Relaxed point defects in ZnIn2SnP4 (I-42m)

Each is one defect in a periodic cell, named by the atoms that it adds and removes. Nearby atoms may have rearranged, and its site needn't be the most stable one. Unless it was free, the lattice is the bulk crystal's, which may come from another functional.

As in place of one Zn atom (AsIn12P24Sn6Zn5, charge +3), relaxed in r2SCAN:
48
Lattice="2.8881 -8.6642 -5.7944 2.8881 8.6642 -5.7944 8.6642 -2.8881 5.7944" pbc="T T T"
As 5.778 0.003 -11.581
In 5.858 -2.895 -8.662
In 5.693 2.92 -8.656
In 8.685 -0.082 -8.642
P 4.262 -4.237 -7.187
P 7.268 -1.506 -7.118
P 4.273 1.502 -7.147
Sn 5.81 -5.734 -5.878
Zn 8.645 -2.917 -5.774
Sn 5.758 0.003 -5.762
Zn 8.641 2.866 -5.814
Sn 11.503 0.03 -5.726
Sn 5.817 5.737 -5.718
P 4.273 -7.279 -4.416
P 7.245 -4.297 -4.394
P 13.061 -4.257 -4.417
P 4.249 -1.511 -4.399
P 10.023 -1.513 -4.416
P 7.275 1.502 -4.42
P 4.266 4.26 -4.411
In 8.668 -5.772 -2.905
In 5.769 -2.871 -2.895
In 11.516 -2.807 -2.86
In 8.634 -0.004 -2.905
In 2.921 0.074 -2.933
In 5.786 2.871 -2.907
In 11.46 2.873 -2.941
In 8.649 5.679 -2.929
P 10.184 -10.176 -1.381
P 7.167 -7.169 -1.403
P 4.379 -4.387 -1.399
P 10.175 -4.393 -1.406
P 1.372 -1.368 -1.371
P 7.158 -1.388 -1.383
P 4.408 1.378 -1.368
P 10.171 1.364 -1.391
P 7.142 4.383 -1.368
Sn 8.645 2.847 -0.078
Zn 11.546 -5.741 -0.012
Sn 8.676 -2.879 -0.042
Zn 5.814 0.003 -0.005
Zn 11.555 0.005 -0.008
P 7.163 -4.39 1.317
P 10.173 -1.388 1.347
P 10.168 -7.127 1.374
P 4.427 -1.377 1.397
P 7.177 1.393 1.394
In 8.749 0.029 2.847

As in place of one Zn atom (AsIn12P24Sn6Zn5, charge -1), loosely relaxed in r2SCAN:
48
Lattice="2.8881 -8.6642 -5.7944 2.8881 8.6642 -5.7944 8.6642 -2.8881 5.7944" pbc="T T T"
In 5.847 -2.947 -8.63
P 7.316 -1.433 -7.224
P 4.305 1.524 -7.196
P 4.352 -4.258 -7.085
Zn 8.769 -2.762 -5.858
Zn 2.945 -2.835 -5.776
Sn 5.79 0.009 -5.806
Zn 2.88 2.855 -5.779
Sn 5.831 -5.725 -5.544
P 4.048 -7.488 -4.808
P 10.102 -1.387 -4.459
P 7.462 -4.065 -4.424
P 4.308 -1.454 -4.368
P 7.276 1.514 -4.411
P 4.29 4.24 -4.427
P 12.856 -4.489 -4.277
In 5.65 -8.605 -3.12
In 2.918 -5.908 -3.104
In 8.666 -5.684 -2.904
In 5.835 -2.883 -2.896
In 11.508 -2.811 -2.883
In 8.643 -0.013 -2.901
In 5.751 2.86 -2.868
In 11.544 2.852 -2.881
In 8.666 5.777 -2.891
In 2.928 0.041 -2.799
P 7.051 -7.086 -1.516
P 4.436 -4.516 -1.507
P 10.027 -10.026 -1.384
P 1.512 -1.563 -1.383
P 10.137 1.357 -1.354
P 7.172 4.377 -1.387
P 10.181 -4.348 -1.339
P 7.172 -1.384 -1.332
P 4.394 1.437 -1.289
As 11.118 5.333 -0.222
Sn 8.601 -8.473 -0.078
Sn 2.992 -3.042 -0.054
Zn 5.771 -5.783 -0.023
Zn 5.726 -0.043 0.022
Sn 8.535 2.768 0.008
Sn 8.67 -2.88 0.053
P 10.176 -7.12 1.351
P 7.159 -4.407 1.394
P 4.355 -1.458 1.355
P 10.169 -1.388 1.453
P 7.083 1.315 1.451
In 8.715 0.058 2.987

As in place of one Zn atom (AsIn12P24Sn6Zn5, atomic moments summing to 0.5 μB), loosely relaxed in r2SCAN:
48
Lattice="2.8881 -8.6642 -5.7944 2.8881 8.6642 -5.7944 8.6642 -2.8881 5.7944" pbc="T T T"
In 5.827 -2.913 -8.692
P 4.3 -4.255 -7.172
P 7.288 -1.469 -7.208
P 4.279 1.505 -7.186
Sn 5.824 -5.719 -5.766
Zn 2.9 -2.867 -5.803
Zn 8.706 -2.831 -5.834
Sn 5.779 -0.001 -5.806
Zn 8.66 2.883 -5.772
Sn 5.894 5.632 -5.812
P 4.235 -7.307 -4.58
P 12.915 -4.4 -4.362
P 7.352 -4.182 -4.439
P 4.285 -1.495 -4.411
P 10.053 -1.437 -4.448
P 7.274 1.494 -4.411
P 4.288 4.24 -4.428
In 5.733 -8.657 -2.999
In 2.876 -5.826 -2.985
In 8.648 -5.737 -2.912
In 5.793 -2.898 -2.906
In 11.508 -2.83 -2.9
In 2.912 0.002 -2.87
In 8.639 -0.018 -2.889
In 5.767 2.864 -2.89
In 11.55 2.868 -2.864
In 8.671 5.782 -2.87
P 7.058 -7.082 -1.457
P 4.452 -4.502 -1.449
P 10.16 -4.375 -1.38
P 1.545 -1.552 -1.363
P 7.152 -1.404 -1.357
P 4.392 1.394 -1.351
P 10.146 1.356 -1.359
P 7.157 4.378 -1.387
P 10.025 -10.013 -1.349
As 11.351 5.551 -0.149
Sn 8.565 -8.502 -0.033
Sn 8.655 -2.901 0.019
Zn 5.742 -0.04 0.008
Zn 11.539 -0.033 0.019
Sn 8.568 2.8 -0.019
P 10.155 -7.129 1.37
P 7.163 -4.397 1.415
P 4.385 -1.439 1.375
P 10.148 -1.407 1.421
P 7.098 1.337 1.407
In 8.667 0.022 2.926

As in place of one Zn atom (AsIn24P48Sn12Zn11, charge +1), relaxed in r2SCAN:
96
Lattice="-8.6642 -8.6642 -5.7944 8.6642 -8.6642 -5.7944 5.7762 -5.7762 11.5889" pbc="T T T"
P 1.44 -15.891 -10.168
In -0.042 -14.405 -8.682
P 1.513 -18.834 -7.172
P -1.486 -15.838 -7.175
P -4.223 -13.096 -7.195
P 1.5 -13.048 -7.188
Sn 0.01 -17.334 -5.795
Zn -2.861 -14.462 -5.79
Zn 2.88 -14.445 -5.821
Sn -5.694 -11.627 -5.779
Sn 5.754 -11.576 -5.84
Sn 0.002 -11.547 -5.802
P 4.27 -18.808 -4.435
P 1.501 -15.816 -4.433
P -1.493 -13.052 -4.425
P 4.266 -13.054 -4.436
P -4.247 -10.062 -4.428
P 7.232 -10.1 -4.367
P 1.501 -10.049 -4.426
P -1.491 -7.279 -4.425
P 4.26 -7.266 -4.437
In 2.886 -17.308 -2.91
In 0.005 -14.434 -2.902
In 5.78 -14.433 -2.923
In -2.865 -11.558 -2.891
In 8.716 -11.585 -2.887
In 2.885 -11.548 -2.91
In -5.737 -8.708 -2.885
In 0.004 -8.667 -2.902
In 5.744 -8.618 -2.886
In -2.885 -5.784 -2.918
In 2.881 -5.777 -2.897
P 4.258 -21.576 -1.462
P 1.339 -18.659 -1.404
P -1.395 -15.924 -1.383
P 4.395 -15.927 -1.399
P -4.386 -12.936 -1.386
P 1.393 -12.935 -1.387
P 7.16 -12.932 -1.401
P -1.378 -10.161 -1.377
P 4.386 -10.161 -1.394
P -4.388 -7.157 -1.397
P 1.391 -7.169 -1.385
P -1.384 -4.402 -1.389
Sn 2.812 -20.132 0.007
Zn -0.025 -17.299 -0.003
Zn 5.771 -17.304 -0.014
Sn -2.888 -14.427 -0.003
Sn 2.899 -14.431 -0.014
Sn 8.657 -14.431 -0.02
Zn -5.762 -11.559 -0.005
Zn 0.012 -11.547 -0.002
Zn 5.778 -11.546 -0.019
Sn -2.883 -8.653 -0.014
Sn 2.894 -8.663 -0.003
Zn 0.008 -5.791 -0.01
P 4.384 -18.692 1.358
P 1.398 -15.936 1.36
P 7.162 -15.931 1.361
P -1.386 -12.931 1.378
P 4.397 -12.931 1.362
P 10.154 -12.926 1.356
P 1.395 -10.16 1.374
P 7.158 -10.16 1.362
P -1.382 -7.16 1.366
P 4.401 -7.168 1.37
P 1.406 -4.411 1.364
In 2.892 -17.31 2.895
In 8.651 -17.326 2.875
In 0.045 -14.41 2.865
In 5.78 -14.43 2.882
In 11.51 -14.45 2.858
In -2.869 -11.5 2.86
In 2.908 -11.539 2.885
In 8.656 -11.542 2.883
In 5.782 -8.662 2.894
In 0.015 -8.65 2.884
In 2.904 -5.791 2.898
P -1.359 -15.954 4.34
P 4.285 -15.818 4.405
P 10.039 -15.826 4.402
P 7.282 -13.051 4.401
P 1.524 -13.046 4.41
P 4.286 -10.05 4.415
P -1.499 -10.027 4.407
P 1.506 -7.272 4.417
As -2.883 -14.434 5.748
Sn 0.03 -11.519 5.747
Zn 2.907 -14.442 5.789
Zn 8.654 -14.441 5.784
Sn 5.786 -11.557 5.784
Zn 2.896 -8.661 5.786
P 7.285 -10.055 7.159
P 1.507 -10.044 7.165
P 4.279 -7.266 7.171
In 5.759 -8.696 8.659

As in place of one Zn atom (AsIn24P48Sn12Zn11, charge +2, atomic moments summing to 0.5 μB), relaxed in r2SCAN:
96
Lattice="-8.6642 -8.6642 -5.7944 8.6642 -8.6642 -5.7944 5.7762 -5.7762 11.5889" pbc="T T T"
P 1.419 -15.913 -10.183
In -0.054 -14.404 -8.659
P -1.498 -15.822 -7.152
P -4.265 -13.055 -7.187
P 1.509 -13.055 -7.182
P 1.508 -18.83 -7.149
Sn 5.745 -11.583 -5.858
Sn 0.006 -17.325 -5.77
Zn -2.89 -14.433 -5.78
Zn 2.892 -14.439 -5.799
Sn 0.003 -11.55 -5.794
Zn -2.864 -8.666 -5.797
Sn -5.724 -11.6 -5.736
P 4.267 -18.826 -4.416
P 1.511 -15.817 -4.418
P -1.492 -13.053 -4.423
P 4.284 -13.044 -4.418
P 1.506 -10.054 -4.421
P 7.253 -10.081 -4.383
P -4.249 -10.05 -4.418
P -1.49 -7.278 -4.42
P 4.259 -7.273 -4.421
In 2.894 -17.313 -2.896
In 0.006 -14.434 -2.899
In 5.782 -14.444 -2.903
In -2.862 -11.562 -2.89
In 8.729 -11.588 -2.862
In 2.882 -11.549 -2.902
In -5.737 -8.723 -2.864
In 0.003 -8.671 -2.903
In 5.743 -8.603 -2.863
In -2.887 -5.799 -2.912
In 2.87 -5.774 -2.887
P 4.333 -21.653 -1.428
P 1.379 -18.7 -1.387
P -1.382 -15.938 -1.386
P 4.391 -15.933 -1.38
P -4.386 -12.939 -1.387
P 1.39 -12.937 -1.382
P 7.16 -12.93 -1.392
P -1.382 -10.164 -1.378
P 4.398 -10.17 -1.393
P -4.393 -7.161 -1.383
P 1.391 -7.176 -1.383
P -1.382 -4.407 -1.385
Sn 2.842 -20.162 0.049
Zn -0.009 -17.315 -0.001
Zn 5.777 -17.304 -0.003
Sn -2.885 -14.441 -0.02
Sn 2.894 -14.428 -0.004
Sn 8.667 -14.432 -0.007
Zn -5.76 -11.566 0.005
Zn 0.013 -11.546 -0.01
Zn 5.782 -11.548 -0.005
Sn -2.882 -8.668 -0.003
Sn 2.895 -8.667 0
Zn 0.007 -5.798 -0.009
P 4.393 -18.692 1.376
P 1.387 -15.94 1.372
P 7.162 -15.925 1.371
P -1.385 -12.94 1.357
P 4.398 -12.933 1.37
P 10.167 -12.928 1.38
P 1.394 -10.167 1.375
P 7.162 -10.163 1.376
P -1.389 -7.16 1.37
P 4.395 -7.168 1.372
P 1.39 -4.411 1.376
In 2.889 -17.301 2.904
In 8.645 -17.327 2.875
In 11.514 -14.488 2.855
In 0.043 -14.385 2.857
In 5.777 -14.428 2.893
In -2.833 -11.507 2.852
In 2.911 -11.537 2.883
In 8.655 -11.549 2.897
In 5.779 -8.662 2.896
In 0.017 -8.649 2.878
In 2.904 -5.797 2.903
P -1.437 -15.884 4.372
P 4.287 -15.824 4.412
P 10.031 -15.823 4.409
P 1.527 -13.053 4.412
P 7.28 -13.047 4.412
P -1.5 -10.028 4.411
P 4.285 -10.05 4.417
P 1.501 -7.274 4.418
Sn 0.039 -11.516 5.731
As -2.886 -14.439 5.781
Zn 8.647 -14.438 5.791
Sn 5.78 -11.552 5.79
Zn 2.885 -8.675 5.778
P 1.501 -10.058 7.177
P 7.286 -10.045 7.172
P 4.274 -7.278 7.153
In 5.73 -8.7 8.651

As in place of one Zn atom (AsIn12P24Sn6Zn5, charge +3), relaxed in HSE06:
48
Lattice="2.8881 -8.6642 -5.7944 2.8881 8.6642 -5.7944 8.6642 -2.8881 5.7944" pbc="T T T"
In 5.86 -2.891 -8.664
In 5.686 2.915 -8.658
In 8.685 -0.088 -8.642
P 4.27 -4.243 -7.196
P 4.285 1.485 -7.15
P 7.251 -1.488 -7.122
Sn 5.799 -5.74 -5.886
As 2.892 -8.657 -5.788
Zn 8.636 -2.92 -5.778
Sn 5.756 0.004 -5.753
Zn 2.894 2.893 -5.803
Zn 8.643 2.867 -5.823
Sn 11.509 0.022 -5.714
Sn 5.812 5.745 -5.71
P 4.266 -7.288 -4.426
P 7.225 -4.316 -4.391
P 13.07 -4.25 -4.431
P 4.254 -1.498 -4.386
P 10.026 -1.508 -4.411
P 7.27 1.494 -4.417
P 4.278 4.271 -4.402
In 8.668 -5.773 -2.908
In 5.767 -2.874 -2.896
In 11.521 -2.806 -2.865
In 8.633 -0.004 -2.903
In 2.917 0.079 -2.931
In 5.789 2.87 -2.907
In 11.458 2.878 -2.937
In 8.654 5.679 -2.928
P 10.191 -10.179 -1.367
P 7.188 -7.191 -1.411
P 4.356 -4.371 -1.407
P 10.165 -4.381 -1.417
P 1.367 -1.362 -1.356
P 7.17 -1.403 -1.389
P 4.398 1.39 -1.374
P 10.161 1.375 -1.396
P 7.155 4.374 -1.375
Sn 8.65 2.854 -0.079
Zn 11.545 -5.736 -0.011
Sn 8.677 -2.882 -0.043
Zn 5.82 0.004 -0.007
P 7.172 -4.38 1.319
P 10.164 -1.401 1.348
P 10.156 -7.133 1.384
P 4.423 -1.384 1.404
P 7.197 1.406 1.402
In 8.756 0.025 2.847

As in place of one Zn atom (AsIn12P24Sn6Zn5, charge +2, atomic moments summing to 0.5 μB), relaxed in HSE06:
48
Lattice="2.8881 -8.6642 -5.7944 2.8881 8.6642 -5.7944 8.6642 -2.8881 5.7944" pbc="T T T"
In 5.847 -2.9 -8.668
In 8.676 -0.066 -8.672
In 5.705 2.906 -8.667
P 4.278 -4.266 -7.193
P 4.281 1.483 -7.155
P 7.261 -1.484 -7.144
Sn 5.789 -5.753 -5.849
Zn 8.65 -2.907 -5.79
Sn 5.772 0.007 -5.766
Zn 2.886 2.885 -5.791
Zn 8.649 2.872 -5.807
Sn 11.489 0.057 -5.745
Sn 5.833 5.721 -5.741
P 4.271 -7.271 -4.404
P 7.247 -4.3 -4.407
P 13.047 -4.277 -4.382
P 4.272 -1.497 -4.407
P 10.031 -1.491 -4.418
P 7.275 1.493 -4.403
P 4.285 4.268 -4.408
In 8.663 -5.769 -2.906
In 5.77 -2.884 -2.903
In 11.517 -2.821 -2.874
In 2.924 0.043 -2.923
In 8.645 -0.005 -2.891
In 5.783 2.875 -2.9
In 11.5 2.874 -2.921
In 8.658 5.727 -2.916
P 10.1 -10.082 -1.394
P 7.151 -7.164 -1.413
P 4.385 -4.399 -1.405
P 10.154 -4.375 -1.401
P 1.464 -1.456 -1.396
P 7.167 -1.409 -1.386
P 4.39 1.394 -1.371
P 10.158 1.387 -1.38
P 7.165 4.379 -1.383
Zn 11.548 -5.751 -0.015
Sn 8.666 -2.886 -0.015
Zn 5.805 -0.001 -0.007
Sn 8.654 2.876 -0.049
P 10.157 -7.147 1.38
P 7.17 -4.384 1.358
P 4.41 -1.392 1.389
P 10.156 -1.405 1.379
P 7.181 1.413 1.384
In 8.709 0.03 2.856
As 8.662 -2.892 5.756

As in place of one Zn atom (AsIn12P24Sn6Zn5, charge +1), relaxed in HSE06:
48
Lattice="2.8881 -8.6642 -5.7944 2.8881 8.6642 -5.7944 8.6642 -2.8881 5.7944" pbc="T T T"
In 5.855 -2.895 -8.666
In 8.669 -0.052 -8.705
In 5.712 2.893 -8.69
P 4.291 -4.266 -7.192
P 7.282 -1.473 -7.149
P 4.287 1.494 -7.142
Sn 5.777 -5.767 -5.837
Zn 8.666 -2.891 -5.782
Sn 5.797 0.016 -5.767
Sn 11.448 0.114 -5.77
Zn 2.888 2.886 -5.758
Zn 8.67 2.888 -5.766
Sn 5.889 5.681 -5.772
P 4.254 -7.285 -4.42
P 7.253 -4.291 -4.421
P 4.299 -1.492 -4.418
P 10.035 -1.463 -4.403
P 7.286 1.5 -4.378
P 4.314 4.273 -4.4
P 13.055 -4.269 -4.342
In 8.659 -5.756 -2.905
In 5.781 -2.889 -2.9
In 11.525 -2.818 -2.869
In 2.935 0.006 -2.907
In 8.66 0.007 -2.857
In 5.797 2.893 -2.873
P 10.038 -9.972 -1.374
P 7.106 -7.118 -1.426
P 4.431 -4.451 -1.416
P 10.148 -4.364 -1.387
P 1.573 -1.52 -1.377
P 7.176 -1.414 -1.369
P 4.393 1.399 -1.371
P 10.173 1.41 -1.352
P 7.192 4.406 -1.377
Zn 11.555 -5.754 -0.011
Sn 8.668 -2.887 0.022
Zn 5.802 0.004 -0.001
Sn 8.673 2.912 -0.018
P 10.149 -7.144 1.378
P 7.184 -4.373 1.418
P 4.414 -1.396 1.378
P 10.153 -1.402 1.421
P 7.181 1.436 1.373
In 8.68 -5.771 2.918
In 5.795 -2.862 2.91
In 8.668 0.047 2.875
As 8.649 -2.899 5.699

As in place of one Zn atom (AsIn12P24Sn6Zn5, atomic moments summing to 0.5 μB), loosely relaxed in HSE06:
48
Lattice="2.8881 -8.6642 -5.7944 2.8881 8.6642 -5.7944 8.6642 -2.8881 5.7944" pbc="T T T"
In 5.829 -2.911 -8.692
P 4.309 -4.271 -7.181
P 7.275 -1.45 -7.211
P 4.298 1.488 -7.196
Sn 5.821 -5.722 -5.77
Zn 2.902 -2.865 -5.806
Zn 8.696 -2.842 -5.839
Sn 5.779 0.002 -5.796
Zn 8.661 2.88 -5.78
Sn 5.89 5.643 -5.797
P 4.248 -7.287 -4.573
P 12.92 -4.4 -4.361
P 7.334 -4.204 -4.431
P 4.291 -1.482 -4.402
P 10.053 -1.439 -4.446
P 7.27 1.484 -4.403
P 4.287 4.249 -4.431
In 5.731 -8.647 -2.999
In 2.886 -5.822 -2.983
In 8.651 -5.739 -2.907
In 5.788 -2.897 -2.907
In 11.51 -2.83 -2.904
In 2.908 -0.001 -2.865
In 8.644 -0.019 -2.89
In 5.762 2.866 -2.901
In 11.55 2.871 -2.872
In 8.672 5.78 -2.872
P 7.079 -7.106 -1.455
P 10.014 -10.009 -1.352
P 4.435 -4.48 -1.447
P 10.149 -4.356 -1.381
P 1.543 -1.563 -1.366
P 7.167 -1.42 -1.366
P 4.384 1.406 -1.357
P 10.131 1.381 -1.369
P 7.166 4.36 -1.398
As 11.339 5.543 -0.16
Sn 8.571 -8.509 -0.012
Sn 8.656 -2.898 0.031
Zn 5.746 -0.042 0.006
Zn 11.536 -0.033 0.002
Sn 8.572 2.809 -0.012
P 10.156 -7.139 1.378
P 7.168 -4.391 1.418
P 4.378 -1.441 1.388
P 10.149 -1.414 1.426
P 7.108 1.349 1.412
In 8.665 0.014 2.923

As in place of one Zn atom (AsIn12P24Sn6Zn5, charge -1), loosely relaxed in HSE06:
48
Lattice="2.8881 -8.6642 -5.7944 2.8881 8.6642 -5.7944 8.6642 -2.8881 5.7944" pbc="T T T"
In 5.849 -2.934 -8.631
P 7.307 -1.409 -7.224
P 4.328 1.514 -7.208
P 4.37 -4.281 -7.1
Zn 8.759 -2.773 -5.857
Zn 2.944 -2.849 -5.788
Sn 5.786 0.01 -5.793
Sn 5.831 -5.727 -5.545
P 4.071 -7.468 -4.82
P 10.106 -1.388 -4.454
P 7.446 -4.092 -4.416
P 4.304 -1.452 -4.365
P 7.281 1.499 -4.406
P 4.29 4.251 -4.427
P 12.856 -4.484 -4.277
In 5.646 -8.596 -3.126
In 2.937 -5.911 -3.108
In 8.662 -5.7 -2.899
In 5.826 -2.888 -2.901
In 11.511 -2.812 -2.881
In 8.651 -0.014 -2.896
In 5.751 2.86 -2.881
In 11.544 2.866 -2.88
In 8.672 5.776 -2.883
In 2.926 0.038 -2.797
P 7.057 -7.115 -1.518
P 4.416 -4.499 -1.507
P 10.014 -10.017 -1.373
P 1.519 -1.566 -1.376
P 10.127 1.382 -1.359
P 7.177 4.36 -1.396
P 10.167 -4.341 -1.348
P 7.177 -1.4 -1.342
P 4.381 1.458 -1.298
As 11.108 5.328 -0.231
Sn 8.601 -8.47 -0.06
Zn 5.773 -5.782 -0.032
Sn 2.994 -3.032 -0.038
Zn 5.726 -0.037 0.016
Zn 11.543 -0.036 0.004
Sn 8.543 2.782 0.013
Sn 8.671 -2.878 0.053
P 10.174 -7.133 1.369
P 7.163 -4.393 1.396
P 4.355 -1.459 1.373
P 10.163 -1.397 1.459
P 7.092 1.326 1.45
In 8.704 0.049 2.985
